Relaxed structures: Fm-3m Rh(111) on P6/mmm ZrB2(0001)

4 cells of Rh(111) on 3 of ZrB2(0001), with [1-10] along [1-100]; the film is strained by +2.1% and +2.1% in the plane and −1.0% along its normal. The learned potential PET-MAD placed the film on the substrate, for up to three pairs of terminations. DFT then relaxed up to 6 Å on each side of the interface, with the rest of the substrate held and the rest of the film rigid, and the same atoms of each slab alone.

The interface (B24Rh24Zr12), relaxed in r2SCAN+rVV10:
60
Lattice="0 5.4812 0 -4.7469 -2.7406 0 0 0 38.4" pbc="T T F"
B -4.745 -0.916 6.578
B -1.583 0.911 6.578
B -3.162 1.825 6.578
B -3.165 3.652 6.578
B -0.001 3.652 6.578
B -1.58 4.566 6.578
Zr -3.165 -0.002 8.212
Zr -1.583 2.739 8.212
Zr -0.001 5.479 8.212
B -1.582 0.913 10
B -3.165 1.826 10
B 0 1.826 10
B -3.165 3.653 10
B 0 3.653 10
B -1.582 4.566 10
Zr -3.165 0 11.764
Zr 0 0 11.764
Zr -1.582 2.741 11.764
B -3.165 -1.827 13.538
B -1.582 -0.913 13.538
B -1.582 0.913 13.538
B -3.165 1.827 13.538
B 0 1.827 13.538
B 0 3.654 13.538
Zr -3.166 0 15.302
Zr -0.002 0 15.303
Zr -1.582 2.741 15.302
B -3.166 -1.826 17.075
B -1.584 -0.914 17.089
B -1.582 0.913 17.089
B -3.166 1.825 17.075
B -0.004 1.829 17.09
B -0.001 3.653 17.09
Zr -3.163 0.001 18.837
Zr -4.72 2.74 18.819
Zr -1.619 2.739 18.83
Rh -3.187 -1.414 21.099
Rh -3.181 1.439 21.095
Rh -0.877 0.009 21.17
Rh -0.69 2.756 21.169
Rh -2.426 0.019 23.335
Rh -0.012 1.368 23.33
Rh -2.348 2.763 23.327
Rh -0.006 4.156 23.33
Rh -3.976 0.015 25.477
Rh -1.598 1.382 25.476
Rh -3.966 2.755 25.474
Rh -1.602 4.129 25.476
Rh -3.176 -1.348 27.646
Rh -0.803 0.023 27.646
Rh -3.176 1.393 27.646
Rh -0.803 2.763 27.646
Rh -2.388 0.018 29.79
Rh -0.014 1.388 29.79
Rh -2.388 2.758 29.79
Rh -0.014 4.129 29.79
Rh -3.968 0.019 31.894
Rh -1.594 1.389 31.894
Rh -3.968 2.759 31.894
Rh -1.594 4.13 31.894

The strained slab of Fm-3m Rh(111) alone (Rh24), relaxed in r2SCAN+rVV10:
24
Lattice="0 5.4812 0 -4.7469 -2.7406 0 0 0 24" pbc="T T F"
Rh -3.191 -1.359 6.662
Rh -0.817 0.012 6.662
Rh -3.191 1.382 6.662
Rh -0.817 2.752 6.662
Rh -2.402 0.013 8.766
Rh -0.028 1.383 8.766
Rh -2.402 2.753 8.766
Rh -0.028 4.124 8.766
Rh -3.984 0.014 10.908
Rh -1.61 1.384 10.908
Rh -3.984 2.755 10.908
Rh -1.61 4.125 10.908
Rh -3.192 -1.353 13.09
Rh -0.819 0.017 13.09
Rh -3.192 1.387 13.09
Rh -0.819 2.757 13.09
Rh -2.404 0.012 15.234
Rh -0.03 1.383 15.234
Rh -2.404 2.753 15.234
Rh -0.03 4.123 15.234
Rh -3.984 0.013 17.338
Rh -1.61 1.383 17.338
Rh -3.984 2.754 17.338
Rh -1.61 4.124 17.338

The interface (B24Rh24Zr12), relaxed in r2SCAN+rVV10:
60
Lattice="0 5.4812 0 -4.7469 -2.7406 0 0 0 38.4" pbc="T T F"
Zr -3.167 0.001 6.723
Zr -0.003 0.001 6.723
Zr -1.585 2.741 6.723
B -1.584 0.912 8.427
B -3.167 1.824 8.427
B -0.002 1.824 8.427
B -3.166 3.652 8.427
B -0.002 3.652 8.427
B -1.584 4.565 8.427
Zr -3.166 -0.001 10.236
Zr -0.002 -0.001 10.236
Zr -1.584 2.74 10.236
B -3.165 -1.827 11.992
B -1.582 -0.913 11.992
B -1.582 0.913 11.992
B -3.165 1.827 11.992
B 0 1.827 11.992
B 0 3.654 11.992
Zr -3.165 0 13.766
Zr 0 0 13.766
Zr -1.582 2.741 13.766
B -1.582 -0.913 15.533
B -4.746 0.914 15.533
B -1.582 0.913 15.532
B -3.166 1.827 15.532
B -0.001 1.825 15.533
B -3.166 3.653 15.533
Zr -3.165 0 17.302
Zr -1.584 2.738 17.303
Zr -0.001 5.48 17.299
B -1.584 -0.914 19.038
B -4.746 0.912 19.038
B -1.586 0.911 19.036
B -3.165 1.823 19.036
B -0.001 1.825 19.037
B -3.167 3.652 19.037
Rh -0.002 5.478 20.399
Rh -2.365 1.385 21.03
Rh -0.019 2.735 21.02
Rh -2.369 4.092 21.02
Rh -3.956 -1.37 23.145
Rh -1.553 0.008 23.142
Rh -3.964 1.4 23.142
Rh -1.577 2.75 23.167
Rh -3.158 0.012 25.277
Rh -0.786 1.378 25.3
Rh -3.161 2.749 25.3
Rh -0.784 4.124 25.297
Rh -4.74 -2.727 27.463
Rh -2.366 -1.357 27.463
Rh -4.74 0.013 27.463
Rh -2.366 1.384 27.463
Rh -3.951 -1.362 29.607
Rh -1.577 0.009 29.607
Rh -3.951 1.379 29.607
Rh -1.577 2.749 29.607
Rh -3.158 0.009 31.711
Rh -0.784 1.38 31.711
Rh -3.158 2.75 31.711
Rh -0.784 4.12 31.711
